Relaxed point defects in Cd4OS3 (Pmn21)

Each is one defect in a periodic cell, named by the atoms that it adds and removes. Nearby atoms may have rearranged, and its site needn't be the most stable one. Unless it was free, the lattice is the bulk crystal's, which may come from another functional.

Ge in place of one O atom (Cd24GeO5S18, charge -2), loosely relaxed in r2SCAN:
48
Lattice="0 6.9588 -6.5066 8.0312 0 -6.5066 -8.0312 -6.9588 -6.5066" pbc="T T T"
Cd -0.001 -1.189 -16.442
Cd 2.272 2.289 -16.403
S 0.009 1.26 -15.813
Cd -3.76 1.087 -13.35
Cd 3.896 1.243 -13.385
Cd -1.948 -2.397 -13.163
Cd -0.02 1.137 -13.225
Cd 2.075 -2.368 -13.109
Cd 0.03 -6.061 -12.946
Cd 6.147 4.748 -12.887
S -2.092 -4.835 -12.386
S -4.095 -1.199 -12.367
Ge 0.043 -1.172 -12.412
S -1.994 2.433 -12.181
S 2.001 2.41 -12.24
Cd 0.014 -1.282 -9.958
Cd -2.229 -4.626 -9.876
Cd -3.901 -0.865 -9.865
Cd 3.951 -0.936 -9.768
Cd 5.804 2.149 -9.791
Cd -5.822 -4.747 -9.677
Cd -2.088 2.218 -9.66
Cd 2.093 2.197 -9.747
Cd 3.949 6.075 -9.738
S -5.893 -2.289 -9.211
S 5.906 4.596 -9.241
O -3.987 1.205 -9.079
O 3.951 1.173 -9.087
O -3.965 -5.762 -9.044
S 2.005 4.633 -8.953
S 2.091 -2.36 -8.882
S -2.082 -2.318 -8.887
S -2.064 4.675 -8.941
S 0.013 1.075 -8.843
Cd 3.881 1.202 -6.903
Cd -1.794 -2.154 -6.4
Cd 1.858 -2.17 -6.39
Cd 1.72 4.719 -6.395
Cd -0.038 0.918 -6.348
S -5.857 -4.845 -5.91
S -3.898 -1.001 -5.758
S 3.989 -1.031 -5.751
S -2.071 2.291 -5.81
O 0.04 -1.168 -5.663
S 1.969 2.283 -5.711
O -0.068 5.772 -5.697
Cd -0.021 -1.253 -3.463
S -0.012 1.098 -2.514

Ge in place of one O atom (Cd24GeO5S18), relaxed in r2SCAN:
48
Lattice="0 6.9588 -6.5066 8.0312 0 -6.5066 -8.0312 -6.9588 -6.5066" pbc="T T T"
Cd -0.034 -1.244 -16.601
Cd 2.351 2.267 -16.425
S 0.037 1.209 -15.947
Cd 0.257 0.9 -13.502
Cd -3.967 1.34 -13.357
Cd 4.111 1.253 -13.389
Cd -2.4 -2.144 -13.206
Cd 2.078 -1.892 -13.048
Cd 6.131 4.752 -12.994
Cd 0.042 -5.963 -12.928
S -2.041 -4.57 -12.394
S -4.426 -0.94 -12.325
S -1.786 2.032 -12.281
S 2.052 2.22 -12.286
Ge -0.296 -1.256 -12.12
Cd -2.256 -4.647 -9.871
Cd -3.96 -0.92 -9.822
Cd 2.157 2.13 -9.758
Cd 5.849 2.176 -9.759
Cd 3.936 6.13 -9.773
Cd -5.883 -4.683 -9.685
Cd 4.023 -0.928 -9.688
Cd -2.038 2.121 -9.726
Cd 0.074 -1.479 -9.638
S 5.897 4.645 -9.205
O -4.023 -5.718 -9.054
S -6.003 -2.238 -9.07
O -3.946 1.17 -9.09
S 2.044 4.581 -9.06
O 4.016 1.173 -9.043
S -2.023 4.567 -9.036
S 0.065 0.976 -8.896
S -2.159 -2.375 -8.792
S 2.206 -2.429 -8.798
Cd 3.955 1.279 -6.85
Cd 1.6 4.665 -6.554
Cd 0.011 0.823 -6.366
Cd -1.754 -2.43 -6.289
Cd 1.903 -2.278 -6.288
S -5.995 -4.412 -5.916
S 4.016 -1.002 -5.786
S -1.937 2.322 -5.775
O -0.106 5.837 -5.808
O 0.037 -1.274 -5.688
S -3.771 -1.013 -5.698
S 1.961 2.304 -5.72
Cd 0 -1.249 -3.474
S 0 1.072 -2.487

Ge in place of one O atom (Cd24GeO5S18, charge +2), loosely relaxed in r2SCAN:
48
Lattice="0 6.9588 -6.5066 8.0312 0 -6.5066 -8.0312 -6.9588 -6.5066" pbc="T T T"
Cd -0.01 -1.144 -16.724
Cd 2.469 2.273 -16.109
S -0.019 1.314 -15.831
S -2.019 -2.152 -15.594
Cd 4.096 1.156 -13.297
Cd -4.033 1.251 -13.292
Cd 0.01 -6.132 -13.185
Cd -1.607 -1.863 -13.101
Cd 1.552 -1.858 -13.103
Cd 6.192 4.725 -13.073
Cd -0.01 0.645 -12.988
S -3.985 -1.074 -12.381
S 1.941 2.201 -12.43
S -1.907 -4.471 -12.329
S -1.929 2.216 -12.329
Ge -0.009 -3.763 -10.967
Cd -4.01 -0.881 -9.863
Cd 2.224 2.238 -9.899
Cd -2.524 -4.707 -9.76
Cd 4.064 -0.802 -9.833
Cd -2.073 2.242 -9.775
Cd 5.833 2.379 -9.771
Cd 3.945 6.098 -9.773
Cd -5.985 -4.616 -9.716
Cd -0.012 -1.216 -9.489
S -6.044 -2.17 -9.088
O 4.042 1.27 -9.089
S 2.01 4.644 -9.117
S -2.053 4.677 -9.099
O -4.208 -5.741 -8.978
O -3.858 1.151 -9.026
S 0.082 1.164 -8.987
S -2.16 -2.336 -8.933
S 2.166 -2.276 -8.937
Cd 3.973 1.224 -6.911
Cd 1.859 4.714 -6.584
Cd -1.876 -2.267 -6.368
Cd 1.881 -2.254 -6.37
Cd 0.059 0.942 -6.411
O 0.021 5.768 -5.903
S -6.15 -4.47 -5.786
S -4.122 -1.164 -5.82
O -0.001 -1.199 -5.838
S 4.067 -1.022 -5.799
S -1.963 2.323 -5.788
S 2.072 2.341 -5.748
Cd -0.015 -1.232 -3.614
S -0.076 1.112 -2.627

Ge in place of one O atom (Cd24GeO5S18, charge +4), loosely relaxed in r2SCAN:
48
Lattice="0 6.9588 -6.5066 8.0312 0 -6.5066 -8.0312 -6.9588 -6.5066" pbc="T T T"
Cd 0.039 -1.367 -16.612
Cd 2.186 1.98 -16.443
S -0.032 0.987 -15.681
Cd -0.119 2.752 -14.007
Cd -3.806 1.087 -13.436
Cd 2.268 -2.629 -13.277
Cd -2.276 -2.549 -13.347
Cd 3.738 1.096 -13.322
Cd 0.074 -6.221 -13.183
Cd 6.276 4.624 -12.991
S -1.856 -4.76 -12.416
S -3.929 -1.13 -12.25
S 1.712 2.19 -12.171
S 3.76 -1.095 -12.065
S -1.841 2.173 -12.11
Ge -0.052 0.621 -11.657
Cd -2.201 -4.834 -9.977
Cd -5.799 -4.834 -9.86
Cd 5.831 2.084 -9.914
Cd 4.062 6.069 -9.824
Cd -3.884 -0.991 -9.744
Cd 2.327 2.345 -9.56
Cd 3.87 -0.989 -9.51
Cd -2.336 2.28 -9.401
S 0.007 1.128 -9.251
S 5.986 4.538 -9.268
S -5.913 -2.379 -9.191
O -3.958 -5.784 -9.096
Cd -0.026 -1.334 -9.122
O 4.023 1.132 -9.055
O -4.067 1.061 -8.997
S -2.04 4.694 -9.047
S 2.085 4.724 -8.991
S 2.03 -2.624 -8.793
S -2.105 -2.557 -8.646
Cd 4.088 1.163 -6.843
Cd 1.886 4.711 -6.441
Cd 1.95 -2.168 -6.21
Cd -0.034 0.887 -6.194
Cd -2.051 -2.123 -6.009
S -2.153 2.16 -5.977
S -5.915 -4.902 -5.911
S 2.021 2.231 -5.907
O -0.029 -1.275 -5.79
S 4.126 -1.126 -5.825
O 0.033 5.685 -5.803
Cd 0.043 -1.274 -3.511
S 0.012 1.084 -2.683

Ge in place of one O atom (Cd24GeO5S18, charge +1, atomic moments summing to 0.5 μB), relaxed in r2SCAN:
48
Lattice="0 6.9588 -6.5066 8.0312 0 -6.5066 -8.0312 -6.9588 -6.5066" pbc="T T T"
Cd -0.021 -1.183 -16.633
Cd 2.431 2.335 -16.12
S 0.02 1.213 -15.699
S -2.01 -2.193 -15.436
Cd 4.101 1.239 -13.278
Cd -4.03 1.27 -13.271
Cd 0.028 -6.151 -13.12
Cd 1.642 -1.768 -13.104
Cd 0.102 0.719 -13.084
Cd 6.195 4.721 -13.047
Cd -1.697 -1.931 -12.9
S 2 2.338 -12.395
S -1.966 -4.615 -12.285
S -4.046 -1.033 -12.274
S -1.892 2.22 -12.343
Ge -0.053 -3.741 -11.006
Cd -0.114 -1.042 -10.371
Cd 2.195 2.269 -9.857
Cd 3.997 -0.836 -9.824
Cd -2.075 2.253 -9.787
Cd -5.944 -4.698 -9.714
Cd -4.006 -0.889 -9.725
Cd 5.843 2.35 -9.71
Cd 3.984 6.045 -9.749
Cd -2.434 -4.723 -9.637
S -6.031 -2.255 -9.072
S 1.95 -2.182 -9.102
S 0.058 1.083 -9.056
O 4.02 1.255 -9.085
S -2.082 4.681 -9.072
O -4.161 -5.791 -8.967
S -2.025 -2.295 -9.006
O -3.888 1.203 -9.012
S 2 4.66 -9.038
Cd 3.959 1.195 -6.901
Cd -1.809 -2.27 -6.472
Cd 1.844 -2.177 -6.54
Cd 0.026 0.897 -6.503
Cd 1.85 4.696 -6.5
S -6.125 -4.446 -5.815
O 0.007 -1.19 -5.802
S -4.018 -1.115 -5.839
S 4.048 -1.062 -5.789
S 2.028 2.29 -5.755
O 0.008 5.748 -5.822
S -1.922 2.33 -5.738
Cd -0.02 -1.249 -3.601
S -0.062 1.081 -2.577

Ge in place of one O atom (Cd24GeO5S18, charge +3, atomic moments summing to 0.5 μB), loosely relaxed in r2SCAN:
48
Lattice="0 6.9588 -6.5066 8.0312 0 -6.5066 -8.0312 -6.9588 -6.5066" pbc="T T T"
Cd -0.022 -1.237 -16.59
Cd 2.222 2.209 -16.168
S -2.087 -2.28 -15.668
S -0.017 1.093 -15.587
Cd -4.008 1.205 -13.398
Cd 4.038 1.283 -13.361
Cd -0.027 -6.315 -13.258
Cd 2.329 -2.371 -13.279
Cd -2.204 -2.275 -13.237
Cd -0.065 1.57 -13.167
Cd 6.208 4.672 -13.012
S -1.869 -4.693 -12.263
S -4.104 -1.015 -12.291
S 2.058 2.347 -12.245
S -2.166 2.373 -12.203
Ge -0.058 -3.266 -11.624
Cd -5.871 -4.724 -9.814
Cd -3.962 -0.825 -9.779
Cd 5.834 2.242 -9.834
Cd 3.947 6.105 -9.8
Cd -2.242 -4.758 -9.689
Cd 4.05 -0.851 -9.715
Cd 2.198 2.288 -9.712
Cd -2.156 2.31 -9.643
Cd 0.007 -1.245 -9.42
S -5.967 -2.274 -9.184
O 4.03 1.246 -9.075
O -4.071 -5.736 -9.044
S 2.155 -2.332 -8.953
O -3.983 1.222 -9.046
S 0.019 1.158 -9.041
S -1.994 4.736 -9.032
S 2.017 4.71 -9.034
S -2.147 -2.345 -8.925
Cd 3.971 1.187 -6.92
Cd 0.061 0.932 -6.477
Cd 1.797 4.689 -6.521
Cd 1.968 -2.161 -6.391
Cd -1.856 -2.143 -6.368
O 0.053 -1.189 -5.85
S -6.22 -4.671 -5.752
S 4.131 -1.009 -5.789
S -1.954 2.272 -5.823
S 2.072 2.305 -5.812
O -0.002 5.705 -5.768
S -4.009 -0.977 -5.73
Cd 0.018 -1.217 -3.635
S -0.012 1.13 -2.647

Ge in place of one O atom (Cd48GeO11S36, charge -1, atomic moments summing to 0.6 μB), relaxed in r2SCAN:
96
Lattice="8.0312 6.9588 -6.5066 -8.0312 6.9588 -6.5066 0 13.9175 6.5066" pbc="T T T"
Cd -0.007 12.726 -10.135
Cd 0.085 19.446 -9.765
S 2.012 11.639 -9.102
S -2.023 11.652 -9.076
S 0.021 15.018 -9.047
S 0.038 21.897 -8.923
Cd 3.996 8.112 -6.867
Cd -4.038 8.189 -6.851
Cd -3.97 15.234 -6.863
Cd 4.069 15.189 -6.853
Cd 5.816 11.642 -6.619
Cd -1.781 11.677 -6.555
Cd 1.742 11.658 -6.586
Cd -5.905 11.787 -6.555
Cd 0.04 14.825 -6.498
Cd -0.006 7.811 -6.431
Cd 0.018 21.769 -6.4
Cd -1.843 18.643 -6.321
Cd 1.877 18.634 -6.292
S 1.996 9.254 -5.863
S 5.975 9.184 -5.793
S -6.013 9.287 -5.791
S -1.997 9.265 -5.843
O -0.008 12.733 -5.805
S -3.803 12.936 -5.772
S 3.772 12.895 -5.792
O 0.001 26.686 -5.831
S -1.933 16.203 -5.717
S 2.026 16.188 -5.726
O 0.02 19.679 -5.692
S -1.953 23.211 -5.73
S 1.999 23.196 -5.738
Cd 0.032 12.675 -3.61
Cd -0.005 5.685 -3.481
Cd -0.003 19.628 -3.484
Cd -4.05 6.112 -3.325
Cd 4.038 6.117 -3.314
Cd -5.847 9.223 -3.264
Cd 5.895 9.235 -3.264
Cd -2.22 9.252 -3.303
Cd 2.272 9.265 -3.333
Cd 4.092 13.007 -3.278
Cd -5.891 16.083 -3.278
Cd 5.963 16.064 -3.303
Cd -4.011 13.015 -3.247
Cd -2.173 16.113 -3.191
Cd 2.237 16.105 -3.203
Cd 4.036 19.936 -3.207
Cd -4.022 19.968 -3.198
Cd -2.173 23.116 -3.2
Cd 2.179 23.1 -3.205
S 0.03 8.137 -2.834
S -2.132 4.601 -2.68
S 2.111 4.634 -2.615
O -4.001 8.174 -2.56
O 4.042 8.185 -2.563
O 4.098 15.104 -2.55
O 4.013 22.045 -2.559
S -1.994 11.643 -2.518
S 2.067 11.653 -2.522
S 0.033 14.983 -2.55
O -4.032 15.11 -2.534
S -5.999 18.53 -2.536
S 2.042 18.545 -2.497
S 6.023 18.513 -2.543
S -2.04 18.553 -2.481
S 0.001 21.956 -2.488
O -4.012 22.075 -2.547
S -5.826 11.546 -2.288
S 5.927 11.569 -2.318
Cd 4.102 15.184 -0.351
Cd 0.13 7.989 -0.316
Cd -4.051 15.158 -0.334
Cd 0.009 0.97 -0.018
Cd -1.834 11.704 0.024
Cd 1.894 11.755 0.013
Cd 0.022 14.77 -0.026
Cd -6.227 18.644 -0.011
Cd 1.794 18.601 0.049
Cd 6.221 18.658 -0.015
Cd -1.843 18.624 0.07
S -1.912 9.279 0.67
S 2.044 9.347 0.7
O 0.02 12.708 0.723
S -1.965 16.169 0.666
S 2.009 16.164 0.681
S 4.001 19.73 0.671
S -4.039 19.787 0.655
Ge -0.112 5.709 0.762
S -3.975 12.879 0.772
S 4.037 12.912 0.775
O -0.011 19.64 0.77
Cd 0.012 12.658 2.929
Cd -2.189 16.078 3.193
Cd 2.194 16.121 3.213
S 0.01 14.99 3.939
